Relaxed structures: amorphous Ge33Si17Se50

A learned potential made each cell by melting and quenching, and DFT then relaxed it at 0 K.

A cell of the glass, with its volume free (33 Ge, 50 Se and 17 Si atoms), relaxed in r2SCAN+rVV10:
100
Lattice="13.9451 0 0 0 13.9451 0 0 0 13.9451" pbc="T T T"
Se 7.139 10.333 0.245
Se 13.027 13.873 0.179
Si 1.751 2.768 0.606
Ge 13.771 6.776 0.771
Se 5.907 0.771 0.941
Se 3.638 3.933 1.112
Se 3.465 12.046 1.072
Se 5.665 6.911 1.224
Se 9.435 0.31 1.3
Ge 3.874 8.555 1.315
Ge 12.399 2.931 1.452
Se 13.694 9.329 1.546
Si 11.453 9.957 1.801
Ge 5.126 10.572 1.794
Se 10.129 8.204 2.154
Se 12.126 5.423 2.334
Se 0.662 2.286 2.545
Se 1.591 6.15 2.628
Se 8.54 4.083 2.784
Ge 3.187 13.717 2.955
Se 0.861 12.785 3.077
Ge 2.558 8.336 3.381
Ge 8.364 9.318 3.549
Se 11.551 11.508 3.481
Si 13.645 5.94 3.999
Ge 0.484 9.746 3.962
Ge 6.038 10.564 4.128
Se 6.432 1.521 4.447
Ge 2.013 3.342 4.489
Si 7.266 3.684 4.586
Se 5.283 4.904 4.572
Ge 9.879 5.222 4.6
Se 12.071 1.034 4.723
Ge 4.621 8.585 4.776
Se 3.84 12.037 4.788
Ge 8.379 7.266 4.941
Si 9.83 10.767 4.855
Si 0.161 13.922 4.868
Se 8.56 12.734 5.024
Se 13.187 7.861 5.055
Si 6.093 6.837 5.436
Se 13.888 4.294 5.501
Se 1.834 1.185 5.842
Se 8.484 4.091 6.418
Se 13.418 12.264 6.477
Si 5.984 1.212 6.639
Ge 4.775 13.041 6.725
Ge 11.654 0.117 6.924
Ge 9.257 7.954 7.094
Ge 10.565 10.029 7.094
Ge 4.129 9.047 7.16
Ge 9.137 13.359 7.207
Se 4.639 2.951 7.4
Se 11.338 6.518 7.543
Se 5.55 7.049 7.799
Ge 1.683 8.796 7.834
Se 7.751 1.111 8.117
Ge 5.334 11.017 8.131
Ge 2.96 13.723 8.278
Ge 12.434 8.768 8.427
Ge 0.538 13.272 8.447
Se 13.037 1.196 8.622
Ge 0.652 4.515 8.572
Ge 9.227 11.388 8.65
Se 2.18 6.602 8.907
Ge 7.56 7.998 8.927
Si 3.651 1.936 9.216
Ge 7.202 10.387 9.702
Si 11.075 6.28 9.811
Se 3.789 11.93 9.887
Ge 1.938 10.237 10.02
Se 0.057 11.719 10.149
Se 10.871 12.112 10.231
Se 2.158 3.259 10.259
Se 9.461 4.743 10.27
Se 10.923 8.394 10.536
Se 5.315 1.196 10.619
Se 12.987 5.218 10.611
Ge 7.67 6.247 10.738
Ge 0.566 7.326 10.761
Se 5.548 5.051 10.931
Se 10.949 1.857 11.477
Si 10.173 13.693 11.711
Se 5.093 8.57 11.777
Se 7.888 13.513 11.874
Ge 13.334 1.291 12.013
Si 5.86 3.032 11.963
Ge 5.961 11.127 11.962
Se 2.128 6.392 12.549
Se 1.833 10.188 12.456
Se 8.472 7.149 12.816
Se 7.955 3.069 12.867
Si 3.064 8.387 13.017
Se 2.633 1.081 13.31
Se 13.891 3.631 13.412
Si 6.607 8.159 13.566
Si 7.846 0.945 13.733
Si 4.547 2.27 13.762
Se 10.776 10.856 13.755
Si 10.92 13.132 13.825

A cell of the glass, with its volume free (33 Ge, 50 Se and 17 Si atoms), relaxed in r2SCAN+rVV10:
100
Lattice="13.9154 0 0 0 13.9154 0 0 0 13.9154" pbc="T T T"
Ge 10.786 11.483 0.009
Ge 7.281 13.706 0.051
Se 11.389 13.864 0.218
Se 9.8 8.696 0.315
Se 5.001 13.121 0.491
Se 3.498 9.244 0.589
Se 2.952 5.341 0.842
Si 4.284 7.166 1.179
Se 8.392 4.532 1.257
Se 1.544 13.174 1.307
Se 11.968 6.329 1.791
Ge 10.265 0.575 2.173
Se 7.905 0.652 2.163
Ge 12.101 11.11 2.238
Si 10.513 7.982 2.395
Se 6.415 10.645 2.434
Ge 2.736 9.983 2.744
Ge 0.7 11.451 2.693
Se 11.043 2.553 3.096
Se 1.497 2.325 3.152
Si 2.146 0.133 3.328
Se 4.83 7.016 3.411
Se 8.594 7.479 3.52
Si 4.588 11.391 3.664
Se 11.7 9.325 3.793
Se 11.06 12.731 3.79
Se 4.388 13.718 3.832
Ge 7.842 9.69 4.107
Se 1.046 6.754 4.249
Si 2.882 8.046 4.151
Ge 13.122 1.79 4.403
Se 0.941 12.701 4.749
Ge 7.291 2.84 4.975
Ge 9.329 11.392 5.121
Se 12.991 4.262 5.222
Ge 1.681 4.471 5.155
Se 7.68 13.147 5.287
Se 7.091 5.414 5.78
Si 4.814 10.535 5.854
Se 5.071 2.483 6.242
Se 3.102 9.04 6.206
Se 6.759 9.333 6.197
Se 11.678 0.372 6.94
Se 8.716 2.308 7.018
Se 11.202 7.342 7.029
Se 1.302 1.567 7.089
Si 5.398 4.585 7.141
Se 3.474 5.728 7.36
Se 13.794 11.131 7.447
Se 4.469 12.15 7.409
Ge 10.004 11.073 7.533
Ge 6.683 13.129 7.482
Ge 12.457 3.939 7.58
Ge 8.491 4.636 7.755
Si 13.157 1.682 8.128
Si 11.936 12.335 8.107
Ge 6.576 1.639 8.328
Ge 10.742 5.56 8.643
Ge 10.644 8.982 8.632
Se 0.285 5.394 8.681
Ge 2.952 1.688 8.901
Ge 8.114 11.736 8.92
Se 6.471 4.668 9.138
Ge 2.519 4.341 9.249
Se 1.857 8.525 9.233
Se 5.449 8.818 9.285
Si 0.413 10.215 9.497
Se 8.916 8.103 10.029
Si 7.314 9.778 10.12
Ge 11.708 13.011 10.415
Ge 12.888 1.292 10.51
Ge 12.31 9.309 10.466
Ge 1.362 0.658 10.619
Se 8.706 1.587 10.671
Ge 11.222 3.201 10.72
Ge 9.237 13.1 10.655
Se 5.57 0.218 10.828
Ge 1.275 12.062 10.8
Ge 13.04 4.974 10.857
Se 3.522 5.888 10.978
Ge 3.635 8.607 11.027
Se 3.558 11.523 11.142
Se 8.31 5.14 11.696
Ge 12.726 7.25 11.824
Si 12.146 11.191 11.956
Ge 6.9 1.526 12.287
Se 0.756 3.997 12.347
Se 6.923 10.374 12.312
Si 4.078 13.401 12.354
Se 2.466 1.032 12.71
Si 1.994 5.823 12.727
Ge 8.594 12.003 12.815
Se 0.279 11.407 12.906
Se 5.415 3.28 13.04
Se 0.838 7.777 13.005
Se 11.271 3.273 13.188
Si 9.801 4.948 13.407
Si 6.904 4.946 13.485
Si 11.108 6.859 13.631
Se 6.068 7.087 13.657

A cell of the glass, with its volume free (33 Ge, 50 Se and 17 Si atoms), relaxed in r2SCAN+rVV10:
100
Lattice="13.8382 0 0 0 13.8382 0 0 0 13.8382" pbc="T T T"
Ge 10.771 1.379 0.21
Ge 4.717 0.389 0.327
Si 7.168 6.598 0.343
Se 7.137 13.429 0.388
Se 4.929 6.543 0.534
Ge 11.025 12.681 0.488
Ge 12.789 5.173 0.802
Se 1.833 1.375 0.892
Si 12.379 10.707 0.863
Se 5.125 2.889 1.191
Se 2.169 8.52 1.354
Se 10.669 9.286 1.364
Se 5.382 10.447 1.379
Ge 7.417 3.686 1.859
Se 1.061 5.023 1.973
Ge 9.146 1.95 2.177
Ge 5.34 8.268 2.236
Se 11.073 5.509 2.424
Se 7.764 7.505 2.402
Se 0.035 11.627 2.433
Si 1.04 2.815 2.456
Se 4.195 13.479 2.64
Se 12.836 1.831 2.791
Ge 7.944 11.912 2.805
Se 10.366 12.685 2.902
Si 1.207 9.794 2.979
Si 4.429 1.803 3.159
Ge 10.945 3.289 3.34
Ge 7.781 0.468 3.739
Ge 10.875 10.268 3.666
Ge 7.479 5.315 3.809
Se 4.956 5.317 3.915
Ge 3.662 7.777 4.128
Se 13.724 8.307 4.051
Se 2.538 2.63 4.21
Se 3.014 10.477 4.294
Se 6.15 2.074 4.614
Se 8.57 10.239 4.958
Se 13.487 4.955 5.467
Si 11.64 3.606 5.62
Se 8.984 0.512 5.845
Ge 13.335 9.762 5.936
Si 4.742 5.783 6.122
Se 11.916 11.693 6.244
Se 5.67 12.262 6.169
Se 5.291 8.027 6.285
Ge 1.761 10.693 6.369
Se 12.056 1.592 6.532
Se 1.949 13.113 6.544
Se 2.549 5.629 6.616
Si 9.89 10.728 6.789
Se 10.318 5.004 6.909
Se 6.144 4.318 7.16
Si 7.468 13.324 7.192
Si 12.414 5.832 7.28
Si 12.509 8.217 7.574
Si 4.023 13.077 7.571
Se 10.287 8.697 7.835
Ge 0.192 1.597 8.002
Se 4.385 1.438 8.114
Se 8.741 11.859 8.424
Ge 4.062 7.941 8.497
Ge 2.375 9.794 8.573
Si 6.488 0.87 8.866
Ge 3.242 5.519 8.999
Se 12.474 0.195 9.237
Se 13.3 4.751 9.21
Si 6.88 4.658 9.284
Se 7.928 2.624 9.435
Se 8.518 6.225 9.445
Ge 0.186 8.765 9.364
Ge 3.701 11.679 9.517
Se 6.105 8.997 9.579
Ge 1.093 6.509 9.963
Ge 13.644 12.582 10.672
Si 6.958 7.209 10.791
Se 6.347 13.502 10.777
Ge 11.236 4.429 10.883
Ge 12.829 10.295 10.9
Ge 2.179 12.937 10.944
Se 5.56 5.403 11.043
Se 10.468 10.449 10.966
Se 2.197 1.497 11.102
Ge 4.949 10.535 11.41
Se 11.347 6.805 11.608
Se 9.782 0.745 11.829
Se 3.38 8.642 11.759
Ge 7.393 1.373 12.318
Se 1.204 5.918 12.268
Ge 9.441 12.09 12.466
Se 7.91 8.16 12.633
Ge 0.456 1.739 12.8
Se 13.322 13.354 12.899
Ge 12.292 3.282 13.032
Si 13.115 6.978 13.025
Ge 13.542 9.427 13.046
Si 2.052 9.79 13.193
Ge 6.931 10.975 13.243
Se 2.873 11.958 13.155
Se 8.202 4.689 13.645

A cell of the glass, with its volume free (33 Ge, 50 Se and 17 Si atoms), relaxed in r2SCAN+rVV10:
100
Lattice="13.9282 0 0 0 13.9282 0 0 0 13.9282" pbc="T T T"
Ge 5.666 0.128 0.239
Ge 0.003 13.586 0.193
Si 8.317 10.732 0.297
Se 8.066 0.199 0.438
Se 11.421 11.895 0.453
Ge 8.397 7.371 0.586
Ge 4.541 11.806 0.599
Se 6.251 10.081 0.972
Se 4.801 2.153 1.308
Se 3.044 8.382 1.297
Ge 12.906 10.169 1.329
Si 1.23 6.763 1.767
Se 11.453 1.653 1.969
Si 9.937 11.004 1.996
Ge 12.716 3.837 2.165
Ge 2.808 10.77 2.198
Ge 0.589 11.886 2.195
Se 2.435 4.991 2.368
Se 11.052 9.05 2.489
Se 1.54 1.391 2.97
Ge 6.078 4.092 2.971
Se 10.505 4.918 3.043
Se 7.793 2.101 3.051
Si 3.776 1.504 3.277
Si 10.008 2.69 3.301
Se 0.031 7.362 3.553
Se 9.758 12.539 3.705
Se 4.625 13.413 3.901
Se 7.89 9.494 4.107
Se 3.466 10.173 4.53
Si 0.486 12.277 4.609
Se 4.518 3.123 4.703
Se 13.453 3.781 4.695
Ge 1.518 5.577 4.659
Se 7.689 5.012 5.084
Se 13.01 0.008 5.212
Si 8.77 11.224 5.311
Ge 2.9 12.432 5.316
Ge 0.909 1.648 5.363
Se 10.256 2.239 5.553
Ge 7.599 2.475 5.603
Ge 11.197 4.657 5.613
Ge 9.432 8.106 5.559
Se 4.576 7.054 5.805
Ge 1.509 8.852 5.884
Se 13.685 10.58 5.9
Se 7.223 12.716 6.242
Ge 5.918 9.159 6.367
Si 6.33 5.949 6.66
Se 10.171 10.215 6.756
Se 12.449 7.454 7.216
Se 7.616 7.616 7.568
Ge 3.858 12.212 7.694
Se 4.758 0.486 8.139
Se 5.394 4.37 8.069
Se 12.152 3.896 8.349
Ge 2.337 9.569 8.257
Se 1.779 2.447 8.459
Ge 4.762 9.967 8.538
Se 8.332 1.712 8.641
Ge 6.973 13.555 8.56
Si 13.125 5.941 8.727
Se 1.443 5.884 8.869
Se 1.604 11.95 8.865
Ge 10.72 8.228 9.022
Se 12.697 0.43 9.4
Si 13.609 2.455 9.418
Si 6.964 3.448 9.456
Se 12.038 10.132 9.926
Se 8.552 5.015 9.997
Ge 1.44 8.048 9.954
Se 12.072 6.549 10.746
Ge 2.286 2.497 10.803
Ge 5.601 10.263 10.893
Ge 6.58 12.541 10.872
Ge 7.632 8.575 11.031
Si 13.224 8.57 10.998
Se 10.143 13.025 11.13
Si 2.044 12.221 11.153
Ge 8.862 1.34 11.429
Si 5.777 2.775 11.398
Se 0.15 3.229 11.55
Se 3.902 4.065 11.563
Se 3.033 7.378 11.629
Si 2.86 0.377 11.707
Ge 5.226 0.455 11.746
Ge 12.158 0.67 11.883
Se 10.746 2.682 11.874
Si 8.065 5.229 12.233
Se 0.053 11.854 12.186
Ge 3.687 10.896 12.351
Se 6.535 6.91 12.622
Ge 8.343 12.484 12.619
Se 9.341 9.122 12.925
Si 2.379 9.016 13.061
Se 7.104 3.41 13.162
Ge 13.889 8.925 13.287
Se 9.851 5.614 13.511
Se 13.924 6.525 13.839
Se 2.387 0.365 13.905

A cell of the glass, with its volume free (33 Ge, 50 Se and 17 Si atoms), relaxed in r2SCAN+rVV10:
100
Lattice="13.9451 0 0 0 13.9451 0 0 0 13.9451" pbc="T T T"
Se 4.917 5.039 0.073
Se 5.295 12.032 0.096
Ge 0.529 4.272 0.826
Se 11.916 1.783 1.138
Ge 11.087 12.2 1.43
Se 5.987 1.383 1.638
Se 6.424 8.311 1.639
Se 2.17 13.349 1.642
Ge 8.447 5.553 1.742
Se 12.981 7.845 1.681
Ge 8.84 8.071 1.703
Se 2.947 9.887 1.89
Si 3.965 11.863 1.978
Ge 2.305 3.342 2.212
Ge 0.74 11.087 2.313
Se 8.841 11.724 2.265
Ge 13.147 5.576 2.521
Ge 4.725 3.156 2.695
Ge 10.719 4.901 2.872
Ge 2.048 1.183 3.327
Ge 6.625 4.635 3.394
Se 3.061 6.682 3.359
Si 9.337 9.796 3.366
Si 5.869 0.442 3.738
Se 5.329 12.16 3.795
Si 2.252 4.68 4.229
Se 11.474 9.613 4.207
Se 10.895 2.78 4.29
Se 12.479 13.279 4.382
Ge 4.048 1.64 4.649
Se 7.528 9.339 4.661
Se 1.279 10.674 4.653
Ge 0.05 5.317 4.85
Se 7.797 0.843 4.876
Se 10.003 6.139 4.87
Ge 0.16 1.013 4.953
Ge 7.319 3.179 5.285
Se 6.161 6.21 5.325
Si 4.038 7.273 5.306
Ge 13.001 3.199 5.615
Se 4.487 9.427 5.581
Si 9.513 4.064 5.715
Si 13.885 12.076 5.771
Ge 3.588 3.617 5.993
Se 9.565 12.08 6.305
Si 11.015 10.34 6.372
Ge 0.101 7.222 6.512
Ge 8.152 10.201 6.788
Se 1.152 13.758 6.763
Ge 5.818 4.274 7.054
Se 2.776 6.752 7.159
Se 5.056 12.487 7.4
Ge 2.86 9.327 7.472
Se 12.922 10.853 7.463
Se 9.916 8.785 7.608
Se 1.812 3.227 7.65
Se 9.868 3.787 7.917
Ge 12.298 3.812 7.985
Se 12.946 6.065 8.379
Se 12.062 0.204 8.521
Se 8.281 0.584 8.504
Ge 6.528 10.919 8.524
Se 5.13 1.918 8.866
Ge 4.692 9.401 9.295
Si 4.66 13.64 9.326
Si 3.127 2.844 9.449
Se 5.803 7.298 9.552
Si 10.172 0.284 9.738
Si 7.745 12.65 9.692
Ge 12.62 2.115 9.878
Se 2.568 13.168 10.037
Se 9.256 6.747 10.312
Se 1.689 7.732 10.359
Se 12.174 9.155 10.496
Se 3.551 4.731 10.625
Se 9.698 12.237 10.788
Ge 2.288 1.349 11.081
Se 6.038 13.164 11.098
Se 10.504 2.044 11.192
Si 3.128 9.32 11.244
Ge 7.21 7.308 11.49
Se 7.092 3.635 11.671
Si 10.783 7.724 11.652
Si 0.152 8.8 11.713
Ge 0.03 1.531 11.958
Se 1.438 10.656 12.148
Si 4.847 3.659 12.193
Se 7.67 9.704 12.192
Se 13.105 13.318 12.365
Se 11.896 5.971 12.59
Se 3.896 1.679 12.844
Se 4.233 8.208 12.917
Ge 7.174 5.436 13.307
Ge 12.772 3.212 13.35
Ge 11.09 0.136 13.549
Si 13.613 7.253 13.476
Ge 9.711 8.92 13.458
Se 1.565 6.032 13.551
Se 11.448 10.492 13.716
Ge 5.803 9.73 13.794

A cell of the glass, with its volume free (33 Ge, 50 Se and 17 Si atoms), relaxed in r2SCAN+rVV10:
100
Lattice="14.0406 0 0 0 14.0406 0 0 0 14.0406" pbc="T T T"
Se 9.622 0.862 0.045
Ge 7.237 8.458 0.028
Ge 2.968 10.359 0.025
Ge 6.089 12.854 0.03
Ge 13.725 11.805 0.177
Si 6.242 6.192 0.341
Ge 11.299 7.625 0.271
Si 13.888 5.69 0.36
Si 12.655 3.724 0.478
Se 1.975 4.852 0.473
Se 10.466 4.128 0.726
Se 10.024 11.361 0.736
Se 2.571 8.191 1.126
Ge 9.409 9.099 1.069
Se 4.53 2.166 1.435
Se 12.849 13.618 1.619
Si 6.373 3.453 1.83
Se 12.849 6.896 2.038
Ge 5.357 14.021 2.066
Se 13.771 2.858 2.288
Se 2.362 11.233 2.404
Se 5.639 5.583 2.465
Ge 7.139 10.803 2.938
Se 8.011 2.392 2.992
Si 3.479 13.061 3.213
Se 12.755 10.466 3.413
Se 1.818 0.529 3.492
Se 9.11 9.163 3.537
Se 5.525 9.101 3.777
Ge 6.763 0.547 3.993
Ge 12.546 3.882 4.021
Se 2.636 4.053 4.114
Se 9.959 12.837 4.276
Si 10.689 10.727 4.37
Se 11.528 1.86 4.631
Ge 3.353 10.102 4.602
Se 1.629 7.156 4.711
Ge 7.643 12.341 4.894
Ge 2.951 1.892 5.087
Se 4.298 12.384 5.229
Ge 5.344 1.736 5.614
Si 13.258 10.355 5.644
Se 5.703 4.089 5.801
Se 9.375 4.408 5.837
Si 1.737 5.173 5.839
Se 7.754 7.465 6.067
Ge 13.407 4.876 6.27
Ge 0.374 8.374 6.329
Ge 5.674 8.762 6.337
Se 0.474 12.148 6.285
Se 11.151 10.15 6.539
Si 10.679 2.718 6.581
Se 1.507 1.525 6.904
Ge 6.872 10.95 6.995
Se 12.649 6.942 7.078
Si 7.519 4.165 7.195
Se 9.638 1.008 7.645
Ge 5.895 0.878 7.82
Se 12.38 3.478 7.909
Se 2.604 5.253 7.927
Se 1.943 9.049 7.992
Si 7.667 6.344 8.055
Si 1.325 11.271 8.25
Ge 5.595 12.573 8.396
Si 7.822 2.179 8.458
Ge 2.196 2.964 8.695
Se 8.486 10.132 8.658
Se 9.613 6.365 9.242
Se 5.882 7.127 9.277
Ge 3.251 12.378 9.289
Se 4.5 2.129 9.353
Se 13.82 0.76 9.72
Se 13.782 11.062 9.92
Ge 6.976 9.083 10.178
Se 8.139 2.538 10.682
Se 3.309 10.402 10.703
Ge 6.463 12.722 10.667
Ge 3.151 0.273 10.964
Ge 1.351 2.18 11.067
Si 13.924 13.038 11.082
Se 12.362 5.485 11.25
Se 8.751 12.308 11.229
Ge 8.364 5.768 11.288
Ge 5.541 10.612 11.447
Se 1.687 7.2 11.47
Ge 5.833 2.875 11.647
Se 8.523 8.328 11.962
Ge 5.402 0.312 12.159
Se 12.007 12.618 12.34
Si 13.68 6.919 12.426
Se 4.803 6.409 12.59
Se 1.424 13.212 12.73
Se 12.865 2.192 12.83
Ge 10.503 5.715 12.835
Se 12.652 8.928 12.822
Si 2.73 6.737 13.474
Ge 8.522 12.83 13.552
Si 11.831 0.393 13.833
Se 7.358 4.201 13.895
Ge 5.513 10.377 13.91
